Relaxed structures: Zr3Nb on amorphous Al2O3

The learned potential PET-MAD made the oxide and the electrode by melting and quenching. DFT then relaxed the atoms toward forces of 0.1 eV/Å.

A periodic stack of oxide and electrode (Al58Nb14O87Zr41), relaxed in r2SCAN:
200
Lattice="10.5 0 0 0 10.5 0 0 0 27.3889" pbc="T T T"
O 8.566 2.224 0.005
O 0.498 6.517 0.107
O 6.055 6.505 0.247
O 8.453 8.154 0.169
O 8.752 5.601 0.253
Al 1.195 2.772 0.357
Al 8.188 9.999 0.424
O 2.981 2.338 0.643
Al 4.339 1.211 0.841
O 1.603 9.232 0.796
O 10.273 3.716 1.011
Al 4.864 5.477 1.123
Al 7.079 7.628 1.13
O 3.851 10.021 1.062
O 0.553 1.196 1.158
O 3.284 6.21 1.304
Al 10.183 5.469 1.459
O 6.731 9.285 1.487
Al 8.948 2.295 1.787
O 8.296 0.597 1.861
O 5.532 1.424 2.094
Al 2.533 9.523 2.284
O 7.614 3.346 2.441
O 5.502 4.756 2.592
O 0.966 5.969 2.615
Al 6.709 0.083 2.728
O 7.064 6.844 2.689
Al 0.357 0.658 2.805
Al 2.602 6.418 2.904
Al 7.427 5.055 3.019
O 9.171 5.452 3.027
O 10.13 9.691 3.233
O 2.088 0.426 3.325
O 10.093 2.182 3.301
Al 6.118 2.658 3.27
O 2.622 8.124 3.418
O 5.831 9.409 3.94
O 7.017 1.276 4.1
O 3.185 5.329 4.14
Al 10.466 5.991 4.088
Al 6.615 7.79 4.101
O 4.902 3.108 4.512
Al 4.999 4.962 4.534
O 6.938 4.705 4.707
Al 10.485 2.988 4.811
Al 9.97 9.137 4.832
O 5.395 6.794 4.867
O 0.282 7.494 4.908
O 8.127 8.21 4.938
O 0.642 4.626 4.99
Al 2.155 0.638 5.154
Al 2.044 8.149 5.301
Al 4.915 9.804 5.441
O 3.927 0.766 5.488
Al 7.916 1.435 5.598
O 1.204 9.692 5.562
O 1.171 2.005 5.657
O 8.96 2.918 5.684
Al 2.384 4.923 5.795
O 3.752 8.584 5.871
O 8.886 10.445 5.868
Al 4.804 2.301 6.163
Al 7.574 3.976 6.183
O 4.368 5.052 6.324
O 2.362 6.684 6.372
Al 4.364 6.93 6.395
Al 7.762 9.172 6.356
O 6.651 2.433 6.45
O 6.193 9.875 6.659
O 7.92 5.219 7.354
Zr 1.042 2.81 7.827
O 5.491 7.267 7.765
O 8.021 8.195 7.766
Al 7.13 6.582 8.224
Zr 3.777 4.092 8.307
Zr 1.712 6.131 8.511
Zr 6.071 9.299 8.911
Zr 9.473 4.992 9.037
Zr 3.34 1.474 9.168
Zr 9.652 8.467 9.191
Zr 4.6 6.51 9.778
Nb 0.523 0.614 10.124
Nb 9.189 2.511 10.239
Zr 6.601 3.957 10.184
Zr 2.672 9.05 10.425
Nb 1.317 3.688 10.64
Zr 7.811 7.073 10.991
Zr 5.313 1.019 11.195
Zr 0.42 6.74 11.277
Zr 8.186 10.316 11.274
Nb 4.074 3.79 11.461
Zr 5.453 8.582 11.79
Nb 2.309 1.306 12.027
Zr 9.179 4.691 12.478
Nb 5.967 5.754 12.603
Zr 2.974 6.807 12.7
Zr 10.03 1.814 12.925
Zr 0.561 9.369 12.862
Zr 6.887 2.892 13.089
Nb 3.53 9.796 13.431
Zr 1.734 3.942 13.53
Zr 8.179 8.096 13.802
Nb 4.22 2.001 13.945
Zr 6.54 0.054 14.174
Nb 4.538 4.671 14.473
Zr 10.424 6.65 14.702
Zr 5.099 7.65 14.903
Zr 1.483 1.033 15.104
Zr 7.364 5.385 15.453
Zr 8.602 1.496 15.749
Zr 10.097 3.878 15.725
Nb 2.301 8.725 15.714
Zr 2.433 5.956 15.895
Nb 5.992 2.809 16.342
Zr 10.031 9.492 16.37
Zr 4.601 0.334 16.465
Zr 2.838 3.037 16.673
Zr 7.17 8.454 16.657
Zr 4.841 5.361 17.535
Nb 4.242 8.296 17.729
Zr 9.527 6.735 17.853
Zr 2.246 0.03 18.089
Zr 10.388 1.912 18.141
Zr 8.061 3.713 18.139
Nb 0.946 4.731 18.196
Zr 7.527 0.424 18.321
Nb 1.942 7.506 18.296
Zr 4.699 2.417 18.852
O 4.681 4.682 19.831
O 1.752 5.725 19.943
O 9.154 7.095 19.985
O 7.587 4.479 20.127
O 7.536 9.585 20.342
O 6.029 1.753 20.416
Al 4.589 8.021 20.528
Al 6.168 5.336 20.615
Al 0.173 6.377 20.616
Al 3.201 5.135 20.747
Al 9.036 3.663 20.882
O 6.284 7.088 20.899
Al 7.916 7.926 20.912
Al 6.374 0.103 21.121
O 4.864 9.695 21.539
O 3.666 6.713 21.563
O 10.166 4.894 21.663
O 0.84 7.451 21.908
Al 6.178 2.729 21.953
O 2.556 4.148 22.133
O 5.764 4.604 22.236
O 8.009 3.051 22.297
O 6.884 0.84 22.601
O 8.512 7.59 22.618
Al 4.205 0.183 22.843
O 4.582 2.078 22.761
Al 0.895 4.556 22.898
Al 2.441 6.953 22.92
O 2.518 0.686 23.205
Al 2.763 2.61 23.235
Al 5.39 5.941 23.4
Al 10.235 7.425 23.423
Al 7.952 1.82 23.552
O 1.006 2.96 23.626
O 5.705 7.735 23.748
O 2.925 8.531 23.704
O 1.054 6.069 23.811
O 0.146 9.173 24.043
O 3.779 6.108 24.081
Al 7.523 7.48 24.154
Al 1.816 9.831 24.18
O 9.358 1.143 24.336
O 4.974 0.185 24.437
Al 5.013 1.922 24.748
O 6.678 5.805 24.725
O 7.648 9.208 24.745
O 6.749 2.279 24.779
O 3.544 2.912 24.864
Al 4.099 7.7 24.882
Al 9.279 9.94 24.945
Al 10.468 2.473 24.966
O 9.198 7.124 24.986
O 9.569 3.862 25.364
Al 6.107 9.787 25.468
O 2.126 10.062 25.898
O 4.805 8.804 26.13
O 0.913 1.808 26.247
Al 6.207 5.286 26.317
O 2.886 7.378 26.289
Al 6.946 2.098 26.622
Al 3.511 3.354 26.596
O 9.702 10.092 26.645
O 6.988 0.265 26.659
O 5.046 1.94 26.684
Al 9.469 6.966 26.719
O 7.037 3.893 26.79
Al 8.838 3.943 26.924
O 2.004 4.303 26.921
O 4.603 4.699 26.912
Al 3.122 9.039 27.021
Al 0.84 0.104 27.129
Al 2.165 6.056 27.177

A periodic stack of oxide and electrode (Al58Nb14O87Zr41), relaxed in r2SCAN:
200
Lattice="10.5 0 0 0 10.5 0 0 0 26.8982" pbc="T T T"
O 7.361 2.19 0.294
O 10.289 3.12 0.426
O 7.223 7.251 0.408
O 2.543 1.53 0.497
O 2.469 9.584 0.453
Al 8.425 0.806 0.713
Al 2.517 7.73 0.713
Al 0.563 9.683 0.799
O 4.41 7.752 0.919
O 5.33 3.364 1.048
Al 7.091 3.915 1.212
Al 1.904 4.722 1.283
O 0.831 8.018 1.535
O 2.609 6.257 1.728
Al 2.764 0.387 1.898
O 0.285 5.064 1.968
Al 9.873 3.523 2.153
Al 7.431 7.016 2.201
O 1.052 0.149 2.33
O 8.796 0.44 2.343
O 6.796 5.395 2.279
Al 4.411 3.141 2.541
O 8.17 3.452 2.499
O 2.899 4.004 2.522
Al 0.27 6.752 2.621
Al 4.638 7.991 2.675
O 3.892 1.494 2.908
O 3.827 9.545 2.944
O 9.043 7.115 2.984
O 6.381 8.263 2.961
Al 10.191 0.721 3.342
Al 2.905 5.559 3.517
O 10.366 2.54 3.568
O 4.314 6.613 3.813
O 5.405 3.77 3.894
Al 7.287 4.415 3.899
O 1.438 6.51 3.98
Al 4.411 0.307 4.104
O 6.181 0.279 4.544
O 9.142 4.96 4.479
Al 6.64 9.069 4.565
O 6.997 6.072 4.789
Al 8.715 6.698 4.825
O 10.16 10.499 4.896
Al 9.535 3.325 5.008
O 2.891 4.455 5.002
O 7.793 2.874 5.082
O 8.112 8.485 5.193
Al 5.383 6.546 5.327
Al 4.502 3.802 5.483
O 5.339 8.331 5.543
O 3.575 0.153 5.616
Al 1.443 6.997 5.668
O 10.226 7.452 5.685
Al 6.781 1.583 5.758
Al 9.616 9.177 5.783
O 5.153 2.265 6.075
O 0.178 3.393 6.33
O 2.749 7.925 6.314
Al 1.797 4.13 6.402
O 5.039 5.193 6.423
Al 4.014 9.138 6.617
O 1.413 5.781 6.937
Al 3.869 1.317 7.055
O 2.924 2.931 7.077
O 7.413 0.922 7.256
O 9.764 9.207 7.528
Al 10.148 3.535 8.177
Zr 10.282 7 8.213
Zr 5.433 4.365 8.53
Zr 2.589 7.454 8.61
Nb 0.98 9.95 8.641
Zr 8.222 9.507 8.929
Zr 7.474 2.075 8.966
Zr 2.453 2.783 9.251
Zr 8.27 5.342 9.34
Zr 4.512 10.054 9.258
Zr 5.645 7.128 9.922
Zr 10.334 1.601 10.32
Nb 3.819 5.01 10.678
Zr 0.84 5.456 10.702
Nb 2.309 0.084 10.949
Nb 0.193 8.732 10.874
Zr 4.771 2.034 11.007
Nb 8.26 7.67 11.082
Zr 6.837 4.055 11.544
Zr 8.161 0.351 11.689
Zr 3.159 7.603 11.857
Zr 5.687 9.452 11.986
Zr 1.787 2.964 12.217
Zr 9.291 5.611 12.841
Nb 9.214 2.719 12.953
Zr 6.045 6.746 13.162
Nb 0.759 7.838 13.397
Zr 3.596 0.149 13.452
Zr 0.583 0.377 13.516
Zr 4.739 4.075 13.538
Nb 6.433 1.575 13.58
Zr 1.959 5.437 13.868
Zr 8.503 8.567 13.93
Nb 2.805 2.618 14.793
Nb 8.699 0.809 15.077
Zr 7.436 3.908 15.13
Zr 5.981 9.593 15.246
Zr 3.766 7.622 15.386
Zr 0.042 3.143 15.521
Zr 9.548 6.17 15.772
Zr 0.492 8.721 16.094
Zr 2.919 0.079 16.297
Zr 5.258 1.929 16.323
Nb 4.462 4.793 16.289
Zr 6.642 6.754 16.369
Zr 1.723 5.731 16.925
Nb 8.283 9.097 17.051
Zr 0.197 0.734 17.476
Zr 7.966 1.695 17.688
Zr 2.52 2.967 17.65
Nb 5.349 8.898 18.066
Zr 6.493 4.048 18.228
Zr 9.845 4.24 18.336
Zr 2.636 8.483 18.369
Nb 4.471 6.385 18.482
Zr 10.125 7.412 18.787
Al 3.522 0.657 19.046
O 8.566 8.702 19.1
O 7.933 0.765 19.823
O 2.721 2.29 19.833
O 2.658 9.901 20.039
O 10.43 0.615 20.075
O 4.889 1.251 20.058
Al 9.3 2.118 20.226
O 0.113 3.375 20.165
O 5.62 3.856 20.234
O 5.811 9.31 20.254
Al 9.051 9.868 20.287
Al 6.334 0.464 20.571
O 5.328 6.518 20.639
Al 4.304 2.782 20.716
Al 1.159 10.075 20.823
Al 1.663 3.249 20.896
O 0.058 8.686 20.95
Al 9.311 5.866 21.188
O 3.062 4.253 21.338
Al 6.124 5.132 21.319
Al 5.079 8.104 21.309
O 7.832 4.829 21.641
O 8.686 9.898 22.025
O 6.688 1.207 22.099
O 9.039 2.246 22.076
O 8.703 7.151 22.306
O 3.631 8.382 22.45
O 4.428 2.533 22.55
O 1.346 2.618 22.584
O 10.242 4.854 22.613
O 1.478 10.36 22.557
Al 9.749 8.545 22.659
Al 8.759 3.835 22.761
O 6.026 8.176 22.845
Al 3.87 4.169 22.89
Al 8.283 0.848 23.005
O 5.46 4.965 23.011
Al 2.185 8.914 23.313
Al 5.686 1.646 23.499
Al 1.017 4.088 23.541
Al 7.499 7.593 23.538
Al 0.917 1.197 23.619
O 0.743 7.917 23.619
Al 4.681 8.923 23.886
O 5.035 0.109 23.974
O 2.631 4.77 24.02
O 9.826 0.561 24.097
O 8.69 8.653 24.307
O 8.113 3.91 24.384
O 7.221 1.041 24.46
Al 6.341 4.69 24.594
O 7.168 6.332 24.748
O 3.055 9.294 24.785
O 0.286 3.321 24.935
O 5.537 3.09 24.979
O 1.942 1.3 25.056
Al 0.525 7.322 25.321
O 5.651 8.597 25.39
Al 9.321 9.944 25.482
Al 6.285 10.314 25.454
Al 3.109 5.371 25.649
O 9.887 5.982 25.686
Al 9.377 3.985 25.835
O 4.843 5.761 25.773
Al 3.114 0.239 25.998
O 2.132 6.843 26.019
O 0.031 8.762 26.148
Al 8.223 6.355 26.163
O 4.934 0.676 26.428
Al 1.316 2.454 26.382
Al 5.539 7.277 26.531
O 7.759 10.072 26.479
Al 5.68 2.273 26.571
O 2.283 4.113 26.601
O 7.989 4.709 26.783
O 10.072 0.499 26.866

A periodic stack of oxide and electrode (Al58Nb14O87Zr41), relaxed in r2SCAN:
200
Lattice="10.5 0 0 0 10.5 0 0 0 27.244" pbc="T T T"
O 8.618 8.219 0.031
O 0.807 0.625 0.17
O 6.271 10.479 0.202
O 8.448 1.664 0.321
O 5.976 7.297 0.39
Al 6.896 8.776 0.468
Al 6.699 5.754 0.702
Al 9.644 6.991 0.835
Al 9.983 1.302 1.087
Al 2.308 1.274 1.224
Al 3.629 5.916 1.212
O 5.175 4.903 1.343
Al 2.041 8.518 1.445
Al 7.289 0.774 1.622
O 8.225 6.183 1.652
O 0.627 7.414 1.79
O 6.231 2.122 1.951
O 3.363 2.556 1.985
O 3.425 7.54 2.117
O 2.346 10.183 2.149
O 2.396 5.053 2.153
O 7.21 9.454 2.152
O 0.753 1.958 2.264
Al 5.046 3.296 2.324
O 8.986 0.815 2.499
Al 1.209 5.955 3.152
Al 2.614 3.479 3.337
Al 8.314 5.818 3.357
Al 10.187 1.347 3.633
O 10.032 5.461 3.583
O 7.274 4.517 3.841
Al 7.136 8.907 3.82
Al 2.254 0.157 3.851
O 4.341 3.921 3.88
Al 3.684 7.774 3.916
O 8.068 7.37 4.206
O 5.496 8.28 4.16
O 1.88 7.197 4.281
O 2.617 1.8 4.383
O 1.553 4.447 4.364
O 0.54 10.454 4.381
O 3.28 9.472 4.609
O 9.873 2.591 4.776
Al 10.419 4.298 5
O 7.536 10.153 4.979
O 4.213 6.478 5.198
O 5.326 1.601 5.469
Al 7.383 4.079 5.519
Al 4.482 4.746 5.451
Al 3.708 2.01 5.795
Al 5.452 7.62 5.8
O 8.885 5.144 5.89
Al 8.568 6.977 5.937
O 10.061 7.938 5.891
Al 0.113 9.663 5.945
Al 6.819 0.913 5.954
Al 1.282 7.292 5.952
O 7.814 2.478 6.248
O 3.372 3.676 6.396
O 5.988 4.7 6.395
Al 3.246 9.653 6.384
Al 9.624 2.264 6.598
O 6.937 7.222 6.571
O 1.655 8.935 6.553
O 0.353 3.687 6.747
O 10.096 0.549 6.872
O 4.541 8.626 6.935
O 3.112 0.795 6.975
O 1.695 5.994 7.045
Al 2.007 4.152 7.507
O 6.917 0.484 7.672
Zr 6.724 5.94 8.295
Zr 9.672 4.644 8.537
Al 7.337 9.662 8.772
Zr 7.483 2.319 8.888
Zr 10.264 0.745 9.053
Zr 2.891 0.992 9.116
Zr 4.319 8.417 9.067
Zr 1.643 6.503 9.16
Zr 9.032 7.406 9.767
Zr 4.761 3.557 9.99
Zr 5.447 0.527 10.58
Zr 1.864 3.661 10.573
Nb 6.388 8.13 10.79
Zr 7.522 4.897 10.873
Zr 0.86 8.857 10.881
Nb 8.432 10.345 11.084
Zr 3.816 6.186 11.21
Zr 9.578 2.536 11.55
Nb 1.361 0.771 11.651
Zr 0.169 5.882 11.833
Zr 3.623 9.268 11.861
Nb 6.905 2.336 12.108
Zr 8.029 7.197 12.929
Zr 3.881 1.808 12.968
Zr 5.443 4.504 13.13
Zr 6.332 10.106 13.337
Zr 9.965 9.577 13.506
Nb 1.694 7.583 13.641
Zr 2.315 4.68 13.749
Zr 8.915 4.205 13.954
Zr 4.904 7.385 14.16
Nb 8.5 1.399 14.327
Zr 0.807 1.904 14.267
Nb 2.808 9.865 14.46
Zr 6.309 2.638 15.455
Zr 10.009 6.677 15.557
Nb 7.042 5.642 15.711
Zr 7.669 8.518 15.672
Nb 4.291 4.802 15.95
Nb 5.222 10.086 16.039
Zr 3.174 1.908 16.21
Zr 0.582 9.947 16.161
Zr 2.452 7.147 16.351
Zr 1.188 4.002 16.575
Zr 8.856 3.863 16.996
Nb 5.239 7.18 17.081
Zr 7.994 0.578 17.185
Nb 0.146 8.282 18.081
Zr 2.909 9.72 18.177
Zr 8.035 6.8 18.347
Zr 5.231 1.208 18.446
Zr 6.291 4.321 18.429
Nb 0.451 5.89 18.458
Zr 0.867 1.534 18.639
Zr 3.291 4.459 18.661
Nb 5.904 8.946 18.719
O 9.272 0.928 19.048
Al 8.304 9.888 19.749
O 2.007 8.477 19.844
Al 8.116 2.1 19.935
O 6.958 5.885 20.136
O 9.558 6.127 20.183
O 4.87 7.821 20.323
O 9.829 8.99 20.278
O 2.828 5.765 20.351
O 1.458 2.295 20.497
Al 1 9.799 20.493
O 6.887 3.43 20.556
Al 3.199 7.472 20.637
O 5.033 1.315 20.711
Al 3.118 1.55 20.732
O 9.338 3.223 20.672
Al 8.332 4.784 20.714
O 7.727 0.659 21
O 3.757 3.395 21.041
Al 6.456 7.403 21.079
Al 6.107 10.38 21.134
Al 9.489 7.556 21.278
Al 5.454 2.907 21.389
Al 0.295 2.98 21.578
Al 2.799 4.715 21.795
O 1.029 4.533 22.018
O 7.97 7.592 22.101
O 0.961 9.806 22.255
O 2.973 7.704 22.393
O 3.036 1.109 22.537
O 8.679 5.135 22.481
O 0.2 7.23 22.535
O 5.815 6.889 22.724
O 5.471 10.053 22.771
Al 10.37 5.547 22.913
O 5.754 2.366 23.013
O 0.327 2.149 23.115
O 3.631 5.156 23.226
Al 1.488 8.276 23.323
Al 1.512 0.6 23.373
Al 7.386 6.156 23.416
Al 4.185 6.778 23.364
Al 4.559 1.068 23.51
O 6.536 4.819 24.25
Al 5.599 9.189 24.375
O 2.055 9.615 24.433
Al 5.606 3.409 24.466
O 0.099 4.898 24.508
O 3.994 2.623 24.646
Al 0.29 2.984 24.765
O 8.516 6.627 24.803
O 1.739 7.004 24.757
O 4.387 7.87 24.791
O 4.831 0.157 25.039
O 1.367 1.378 25.084
O 7.078 8.924 25.185
O 10.112 9.307 25.295
O 9.193 3.247 25.522
Al 8.684 8.351 25.457
Al 9.056 5.137 25.697
Al 2.72 2.365 25.755
Al 1.36 5.559 25.849
Al 2.943 7.749 25.825
O 6.21 2.449 25.942
O 1.645 3.736 25.927
Al 1.065 10.051 25.922
Al 5.214 1.02 26.515
Al 7.793 2.918 26.549
O 10.302 5.884 26.824
O 2.886 6.223 26.85
O 7.654 4.68 26.871
O 3.467 1.376 27.023
O 2.162 8.88 26.956

A periodic stack of oxide and electrode (Al58Nb14O87Zr41), relaxed in r2SCAN:
200
Lattice="10.5 0 0 0 10.5 0 0 0 27.0956" pbc="T T T"
Al 7.585 7.128 0.116
O 3.578 8.283 0.124
Al 4.824 5.428 0.193
O 7.741 0.691 0.325
O 3.074 5.422 0.54
O 4.98 2.124 0.831
Al 1.905 7.587 0.772
O 6.531 8.786 0.867
Al 6.449 3.185 1.061
O 0.48 6.386 1.14
Al 2.534 10.47 1.349
O 0.994 3.869 1.371
Al 4.853 8.481 1.374
O 1.296 9.216 1.45
Al 0.414 2.245 1.461
O 5.911 4.824 1.547
O 8.291 7.282 1.748
O 4.185 10.116 1.869
Al 8.076 0.917 2.078
O 1.91 1.444 2.138
O 8.905 9.846 2.158
Al 1.675 5.342 2.32
Al 5.288 1.067 2.383
O 6.868 2.189 2.437
Al 7.533 8.766 2.444
O 2.528 7.044 2.478
O 9.624 1.82 2.599
Al 10.478 9.301 2.587
O 5.155 7.23 2.686
Al 9.529 6.425 2.82
O 6.526 10.309 2.93
O 2.878 4.124 3.117
Al 6.251 5.769 3.076
Al 2.635 2.396 3.595
O 0.362 5.396 3.584
O 10.203 7.893 3.562
O 4.261 1.605 3.747
O 7.938 5.932 3.78
Al 3.427 7.55 3.963
O 0.413 10.206 4.004
Al 10.287 1.306 4.202
O 7.417 8.433 4.252
O 5.495 4.832 4.408
Al 3.763 4.607 4.589
Al 6.214 9.659 4.642
O 1.176 2.265 4.658
O 2.288 8.655 4.827
O 4.68 8.782 4.868
O 2.831 6.052 4.952
Al 0.531 8.648 5.063
Al 1.006 5.716 5.217
O 6.28 0.726 5.402
O 9.031 1.056 5.371
Al 7.749 7.025 5.361
O 3.342 3.13 5.464
Al 4.692 1.755 5.601
O 8.088 3.639 5.774
Al 7.533 1.911 5.999
O 0.245 7.077 5.956
Al 3.4 9.403 5.984
Al 6.459 4.549 6.08
O 0.493 4.394 6.307
Al 1.564 2.886 6.384
O 3.74 0.559 6.496
O 5.87 2.826 6.499
O 0.217 9.449 6.62
Al 9.62 0.313 6.95
Al 9.104 4.515 7.022
O 0.566 1.502 7.359
O 3.07 8.823 7.606
O 8.14 1.38 7.657
Zr 9.741 7.631 7.813
Zr 6.772 6.619 8.036
Zr 4.316 4.574 8.62
Zr 1.272 9.792 8.687
Zr 1.021 4.828 8.786
Zr 4.526 10.08 8.759
Zr 2.562 2.033 8.864
Zr 6.655 2.568 8.866
Zr 7.815 9.951 9.042
Zr 9.862 2.166 9.135
Zr 3.027 7.211 9.114
Nb 8.604 4.935 9.585
Nb 0.696 7.5 10.573
Zr 5.398 7.708 10.695
Nb 2.955 4.481 11.098
Nb 3.009 9.687 11.102
Nb 9.914 9.994 11.058
Zr 6.062 4.764 11.172
Zr 8.374 7.415 11.179
Zr 4.623 1.967 11.266
Nb 6.483 10.18 11.322
Zr 1.361 1.82 11.477
Zr 7.976 2.275 11.486
Zr 0.005 4.628 11.891
Zr 2.972 6.974 12.688
Nb 4.792 9.635 13.174
Nb 8.105 4.819 13.386
Zr 1.12 9.581 13.351
Nb 10.063 7.081 13.467
Zr 6.172 7.145 13.677
Nb 3.232 1.266 13.804
Zr 9.962 2.009 13.767
Zr 8.347 9.548 13.787
Zr 6.547 1.609 14.01
Zr 2.186 3.968 14.003
Zr 5.138 4.259 13.981
Nb 1.535 6.586 15.34
Zr 3.121 8.966 15.427
Nb 10.116 4.216 15.465
Nb 1.585 1.35 15.764
Zr 8.246 6.925 15.781
Zr 6.083 9.482 16.082
Zr 8.412 0.961 16.182
Zr 7.218 3.917 16.187
Zr 4.642 2.099 16.346
Zr 4.551 6.372 16.253
Zr 0.161 9.187 16.388
Zr 2.248 4.283 17.16
Nb 10.261 5.875 17.519
Zr 10.454 1.803 17.863
Zr 3.307 0.025 18.092
Zr 2.067 7.553 18.119
Zr 8.334 9.06 18.356
Zr 6.446 0.741 18.604
Zr 5.265 8.323 18.968
O 9.209 5.715 19.355
O 10.293 0.735 19.948
O 2.524 0.537 20.001
Al 10.13 7.208 19.951
O 7.566 1.705 20.363
O 1.137 8.32 20.427
Al 1.067 10.127 20.409
O 8.689 8.213 20.471
Al 3.49 1.838 20.692
Al 8.851 4.777 20.731
O 9.992 3.393 20.82
Al 9.25 1.726 20.894
O 4.865 2.993 20.937
O 5.745 7.716 20.956
O 2.478 3.322 21.174
O 0.628 6.022 21.161
Al 6.52 2.696 21.341
Al 1.008 4.232 21.358
O 7.386 4.178 21.426
Al 1.933 7.255 21.722
Al 7.3 8.337 21.671
Al 3.949 4.311 21.833
O 3.165 5.934 21.783
O 3.373 8.357 22.047
O 8.836 5.907 22.145
O 1.284 10.347 22.246
Al 4.641 7.006 22.305
O 3.811 0.931 22.358
O 5.416 5.327 22.361
O 7.242 9.858 22.409
O 9.295 1.218 22.628
Al 7.177 5.539 22.734
Al 2.984 9.912 22.709
O 6.422 1.955 22.974
O 0.654 4.47 23.078
Al 10.295 6.08 23.129
O 6.932 7.325 23.206
Al 7.666 0.701 23.309
O 0.911 7.504 23.284
Al 0.278 0.68 23.433
Al 4.723 1.891 23.534
O 4.132 3.578 23.534
O 1.041 2.021 24.33
Al 5.09 4.909 24.331
O 4.691 6.714 24.257
O 6.915 4.842 24.387
O 2.846 9.324 24.406
Al 0.314 3.648 24.562
O 9.569 5.828 24.71
Al 1.211 8.566 24.71
Al 6.179 7.625 24.908
O 0.421 10.171 24.887
O 7.897 0.582 25.045
O 9.197 3.141 25.035
O 4.533 1.239 25.139
O 5.552 9.288 25.483
Al 8.234 4.582 25.564
O 7.799 8.223 25.811
Al 3.843 9.629 25.831
Al 1.304 1.143 25.895
O 0.907 4.702 25.869
O 4.788 4.143 26.028
Al 8.567 1.835 26.209
O 1.045 7.577 26.153
Al 7.159 9.848 26.281
Al 4.217 2.434 26.356
Al 10.385 6.146 26.373
O 2.477 2.602 26.483
O 5.966 6.581 26.585
O 2.584 0.139 26.684
O 7.554 3.261 26.805
O 8.667 5.718 26.9
O 10.396 1.615 26.968
Al 2.006 4.161 27.052
